Relaxed crystal structures

Hg4BeSe5 (I-4), relaxed in r2SCAN+rVV10:
{"group": "I-4", "cell": {"a": 9.336, "c": 5.957}, "sites": [["Hg", "8g", 0.1011, 0.2874, 0.4983], ["Be", "2a", 0, 0, 0], ["Se", "2c", 0, 0.5, 0.25], ["Se", "8g", 0.0843, 0.8201, 0.789]]}

BeSiAsP (Cc), relaxed in r2SCAN+rVV10:
{"group": "Cc", "cell": {"a": 7.373, "b": 7.373, "c": 6.359, "beta": 125.22}, "sites": [["Be", "4a", 0, 0.133, 0], ["Si", "4a", 0.0134, 0.3807, 0.4999], ["As", "4a", 0.1238, 0.1162, 0.7501], ["P", "4a", 0.1394, 0.3683, 0.2499]]}

Be2GeSiP4 (I-4), relaxed in r2SCAN+rVV10:
{"group": "I-4", "cell": {"a": 5.141, "c": 10.274}, "sites": [["Be", "2a", 0, 0, 0], ["Be", "2c", 0, 0.5, 0.25], ["Ge", "2b", 0, 0, 0.5], ["Si", "2d", 0, 0.5, 0.75], ["P", "8g", 0.2302, 0.2438, 0.1274]]}

Be2Ge2As3P (C2), relaxed in r2SCAN+rVV10:
{"group": "C2", "cell": {"a": 11.95, "b": 5.335, "c": 5.327, "beta": 116.46}, "sites": [["Be", "4c", 0.1216, 0, 0.863], ["Ge", "4c", 0.1236, 0.4864, 0.379], ["As", "2a", 0, 0.7699, 0], ["As", "4c", 0.2501, 0.2428, 0.2195], ["P", "2b", 0, 0.2186, 0.5]]}

CuBe2GaSe4 (I-42m), relaxed in r2SCAN+rVV10:
{"group": "I-42m", "cell": {"a": 5.351, "c": 10.731}, "sites": [["Cu", "2a", 0, 0, 0], ["Be", "4d", 0, 0.5, 0.25], ["Ga", "2b", 0, 0, 0.5], ["Se", "8i", 0.2478, 0.2478, 0.1356]]}

CuBe2GaSe4 (I-4), relaxed in r2SCAN+rVV10:
{"group": "I-4", "cell": {"a": 5.357, "c": 10.653}, "sites": [["Cu", "2a", 0, 0, 0], ["Be", "2b", 0, 0, 0.5], ["Ga", "2c", 0, 0.5, 0.25], ["Be", "2d", 0, 0.5, 0.75], ["Se", "8g", 0.2761, 0.2481, 0.1229]]}
